Relaxed structures: Fd-3m Lu2Ti2O7(110) on F-43m GaAs(110)

1 cell of Lu2Ti2O7(110) on 3 of GaAs(110), with [1-10] along [1-1-2]; the film is strained by −1.5% and −1.5% in the plane and +1.4% along its normal. The learned potential PET-MAD placed the film on the substrate, for up to three pairs of terminations. DFT then relaxed up to 6 Å on each side of the interface, with the rest of the substrate held and the rest of the film rigid, and the same atoms of each slab alone.

The interface (36 As, 36 Ga, 24 Lu, 84 O and 24 Ti atoms), relaxed in r2SCAN+rVV10:
204
Lattice="3.9949 5.6497 0 -7.9899 5.6497 0 0 0 60.48" pbc="T T F"
As -0.008 1.229 6.943
As -4.003 6.878 6.943
As -0.008 6.878 6.943
Ga -2.005 2.421 7.612
Ga -6 8.071 7.612
Ga -2.005 8.071 7.612
Ga -0.001 0.015 9.096
Ga -3.996 5.665 9.096
Ga -0.001 5.665 9.096
As -5.995 4.246 9.196
As -2 4.246 9.196
As 1.995 4.246 9.196
As -0.001 1.387 11.162
Ga -1.998 2.811 11.193
As -3.996 7.037 11.162
As -0.001 7.037 11.162
Ga -5.993 8.46 11.193
Ga -1.998 8.46 11.193
Ga 0 0 13.175
As -5.992 4.237 13.175
As -1.998 4.237 13.175
As 1.998 4.237 13.175
Ga -3.995 5.65 13.175
Ga 0 5.65 13.175
As 0 1.412 15.173
Ga -1.998 2.825 15.173
Ga 1.998 2.825 15.173
As -3.995 7.062 15.173
As 0 7.062 15.173
Ga -1.998 8.475 15.173
Ga 0 0 17.17
As -5.992 4.237 17.17
As -1.998 4.237 17.17
As 1.998 4.237 17.17
Ga -3.995 5.65 17.17
Ga 0 5.65 17.17
As 0 1.412 19.168
Ga -1.998 2.825 19.168
Ga 1.998 2.825 19.168
As -3.995 7.062 19.168
As 0 7.062 19.168
Ga -1.998 8.475 19.168
Ga 0 0 21.165
As -5.992 4.237 21.165
As -1.998 4.237 21.165
As 1.998 4.237 21.165
Ga -3.995 5.65 21.165
Ga 0 5.65 21.165
As 0 1.412 23.163
Ga -1.998 2.825 23.163
Ga 1.998 2.825 23.163
As -3.995 7.062 23.163
As 0 7.062 23.163
Ga -1.998 8.475 23.163
Ga -3.998 5.642 25.141
Ga -3.989 11.284 25.13
As -2.006 4.223 25.178
As 1.999 4.219 25.191
Ga -0.003 5.645 25.155
As -1.994 9.865 25.174
As -0.005 1.479 27.088
As -3.998 7.02 27.142
Ga -2.011 2.874 27.242
As -0.005 7.074 27.169
Ga -2.037 8.449 27.188
Ga -5.949 8.485 27.246
Ga -4.05 10.972 28.643
Ga -0.023 5.234 28.747
Ga -3.869 5.487 29.035
As -2.014 9.821 29.22
As -1.975 3.997 29.411
As 2.014 4.091 29.399
O -3.724 6.66 30.526
O -4.668 4.486 31.979
Ti -4.668 6.372 31.97
Lu -2.816 9.684 31.98
O -6.572 6.216 32.093
O -4.613 8.359 32.437
O 3.37 5.158 33.152
O 0.728 2.825 33.579
Ti 0.42 0.975 33.67
Ti 2.427 3.636 33.685
Lu -3.714 3.794 33.734
O -3.818 6.212 33.687
O 0.519 7.171 33.678
O -1.927 8.694 33.728
O -1.735 4.489 33.815
Lu -1.623 6.556 34.033
O -6.454 5.911 34.917
O -0.757 1.439 35.157
O 1.475 4.671 35.178
Ti 1.344 6.597 35.225
O -4.685 8.592 35.173
Lu -0.576 3.677 35.313
Ti -4.616 6.57 35.472
Lu -2.525 9.324 35.647
O -4.448 4.695 35.745
O -0.456 6.141 35.829
O -2.794 2.757 35.86
O -2.834 7.019 35.878
Lu 2.301 3.879 37.196
O -5.37 7.018 37.161
O 0.322 3.083 37.255
Ti -3.57 3.722 37.253
O -1.975 4.709 37.295
O 2.037 6.115 37.262
Ti -1.589 6.547 37.31
O -1.318 8.484 37.275
O -3.625 10.134 37.286
Lu 0.25 0.962 37.363
O -4.452 4.685 38.746
O -0.474 6.096 38.745
O -2.804 2.827 38.75
O -2.784 7.061 38.75
Lu -0.633 3.753 39.034
Ti -4.626 6.58 39.033
Ti 1.364 6.581 39.036
Lu -2.625 9.402 39.033
O -0.789 1.412 39.322
O 1.54 4.686 39.324
O -6.466 6.095 39.324
O -4.798 8.478 39.32
Ti 0.369 0.928 40.815
O 0.716 2.806 40.814
Lu -3.629 3.757 40.816
Ti 2.366 3.755 40.815
O -1.609 4.449 40.816
O -3.992 6.115 40.817
Lu -1.631 6.578 40.816
O 0.727 7.045 40.816
O -1.648 8.71 40.817
O -3.969 10.347 40.819
O -0.787 1.412 42.312
O 1.541 4.685 42.308
O -6.466 6.096 42.307
O -4.802 8.477 42.312
Lu -0.628 3.753 42.596
Ti -4.629 6.581 42.599
Ti 1.366 6.58 42.596
Lu -2.631 9.403 42.596
O -2.801 2.828 42.883
O -4.452 4.686 42.887
O -0.474 6.095 42.886
O -2.786 7.062 42.884
Lu 0.367 0.929 44.379
O 0.35 3.06 44.379
Ti -3.626 3.756 44.377
Lu 2.364 3.757 44.378
O -1.972 4.698 44.381
O 2.001 6.115 44.379
Ti -1.629 6.578 44.377
O -5.265 7.045 44.378
O -1.281 8.455 44.377
O -3.607 10.098 44.378
O -2.804 2.827 45.875
O -4.452 4.685 45.871
O -0.474 6.096 45.87
O -2.784 7.061 45.875
Lu -0.633 3.753 46.159
Ti -4.626 6.58 46.158
Ti 1.364 6.581 46.161
Lu -2.625 9.402 46.158
O -0.789 1.412 46.447
O 1.54 4.686 46.449
O -6.466 6.095 46.449
O -4.798 8.478 46.445
Ti 0.426 0.883 47.932
O 0.698 2.815 47.905
Ti 2.428 3.715 47.931
O -1.658 4.48 47.906
O -3.985 10.364 47.922
Lu -3.717 3.887 47.964
O -3.993 6.134 47.971
Lu -1.786 6.62 47.976
O 0.623 7.102 48
O -1.71 8.755 48.007
O -0.846 1.398 49.353
O 1.518 4.743 49.355
O -6.469 6.165 49.429
O -4.85 8.457 49.432
Lu -0.517 3.673 49.498
Ti 1.36 6.584 49.614
Lu -2.577 9.373 49.978
O -2.699 2.916 50.118
O -4.51 4.71 50.14
O -0.531 5.984 50.117
Ti -4.691 6.626 50.052
O -2.824 7.1 50.142
O 0.154 3.2 51.425
O 2.019 6.123 51.448
Lu 0.326 0.963 51.492
Lu 2.32 3.785 51.49
O -3.712 10.17 51.529
Ti -3.573 3.622 51.562
Ti -1.486 6.578 51.562
O -5.479 7.184 51.634
O -1.274 8.451 51.679
O -2.507 5.084 52.076
O -2.8 2.728 53.002
O -0.386 6.148 53.002
Lu -0.731 3.835 53.162
Ti 1.632 6.397 53.178
O -0.647 1.476 53.483
O 1.511 4.533 53.482

The strained slab of Fd-3m Lu2Ti2O7(110) alone (24 Lu, 84 O and 24 Ti atoms), relaxed in r2SCAN+rVV10:
132
Lattice="3.9949 5.6497 0 -7.9899 5.6497 0 0 0 35.84" pbc="T T F"
O -4.483 4.525 7.111
O -2.642 7.129 7.111
Ti -4.356 6.389 7.377
Lu -2.743 9.486 7.411
O -6.377 6.118 7.572
O -4.774 8.383 7.572
O 3.497 5.073 8.477
O 0.722 2.798 8.89
O 0.478 7.207 8.924
Ti 0.51 0.925 8.998
Ti 2.417 3.622 9
Lu -3.693 3.803 9.091
O -1.745 4.543 9.077
O -3.978 6.121 9.109
Lu -1.697 6.626 9.09
O -1.857 8.858 9.134
O -0.821 1.459 10.417
O 1.47 4.7 10.414
O -6.53 5.971 10.445
O -4.687 8.576 10.444
Ti 1.297 6.629 10.486
Lu -0.579 3.72 10.573
Ti -4.637 6.586 10.928
Lu -2.53 9.332 11.048
O -2.844 2.81 11.101
O -0.478 6.157 11.104
O -4.477 4.734 11.164
O -2.837 7.051 11.167
O 0.29 3.104 12.535
O -5.383 7.112 12.53
Lu 0.199 0.974 12.56
Ti -3.567 3.715 12.592
Lu 2.269 3.896 12.572
O -1.979 4.706 12.612
O 2.007 6.126 12.559
Ti -1.573 6.534 12.592
O -1.317 8.476 12.622
O -3.665 10.138 12.635
O -2.805 2.827 14.073
O -4.453 4.686 14.069
O -0.475 6.096 14.068
O -2.785 7.062 14.073
Lu -0.634 3.754 14.357
Ti -4.627 6.58 14.356
Ti 1.363 6.581 14.359
Lu -2.626 9.402 14.356
O -0.79 1.412 14.645
O 1.539 4.686 14.648
O -6.467 6.095 14.647
O -4.799 8.478 14.643
Ti 0.368 0.928 16.138
O 0.715 2.806 16.137
Lu -3.629 3.757 16.139
Ti 2.365 3.756 16.138
O -1.61 4.449 16.139
O -3.993 6.115 16.14
Lu -1.632 6.579 16.139
O 0.726 7.045 16.139
O -1.649 8.71 16.14
O -3.97 10.348 16.142
O -0.787 1.412 17.636
O 1.54 4.686 17.631
O -6.467 6.096 17.63
O -4.803 8.477 17.636
Lu -0.629 3.753 17.919
Ti -4.63 6.582 17.922
Ti 1.365 6.58 17.919
Lu -2.632 9.403 17.919
O -2.802 2.828 18.206
O -4.453 4.686 18.21
O -0.475 6.095 18.209
O -2.787 7.062 18.207
Lu 0.366 0.929 19.702
O 0.349 3.061 19.702
Ti -3.627 3.756 19.7
Lu 2.363 3.757 19.701
O -1.973 4.698 19.704
O 2 6.115 19.702
Ti -1.629 6.578 19.7
O -5.266 7.045 19.701
O -1.282 8.456 19.7
O -3.608 10.099 19.701
O -2.805 2.827 21.198
O -4.453 4.686 21.194
O -0.475 6.096 21.193
O -2.785 7.062 21.198
Lu -0.634 3.754 21.482
Ti -4.627 6.58 21.481
Ti 1.363 6.581 21.484
Lu -2.626 9.402 21.481
O -0.79 1.412 21.77
O 1.539 4.686 21.772
O -6.467 6.095 21.772
O -4.799 8.478 21.768
O 0.697 2.816 23.228
O -1.659 4.48 23.229
O -3.986 10.364 23.245
Ti 0.425 0.883 23.255
Ti 2.427 3.715 23.254
Lu -3.718 3.887 23.287
O -3.994 6.135 23.294
Lu -1.787 6.62 23.299
O 0.622 7.102 23.323
O -1.711 8.755 23.33
O -0.847 1.398 24.676
O 1.517 4.744 24.678
Lu -0.518 3.673 24.821
O -6.47 6.165 24.752
O -4.851 8.457 24.756
Ti 1.359 6.584 24.937
Lu -2.578 9.373 25.301
O -2.7 2.916 25.441
O -0.532 5.984 25.44
Ti -4.692 6.626 25.375
O -4.511 4.71 25.463
O -2.825 7.1 25.465
O 0.153 3.2 26.748
Lu 0.325 0.964 26.815
Lu 2.319 3.785 26.813
O 2.018 6.123 26.771
Ti -3.574 3.623 26.885
Ti -1.487 6.578 26.885
O -3.713 10.171 26.852
O -5.48 7.184 26.957
O -1.275 8.451 27.002
O -2.508 5.084 27.399
O -2.801 2.728 28.325
O -0.387 6.148 28.325
Lu -0.732 3.835 28.486
Ti 1.631 6.398 28.501
O -0.648 1.477 28.806
O 1.51 4.533 28.805
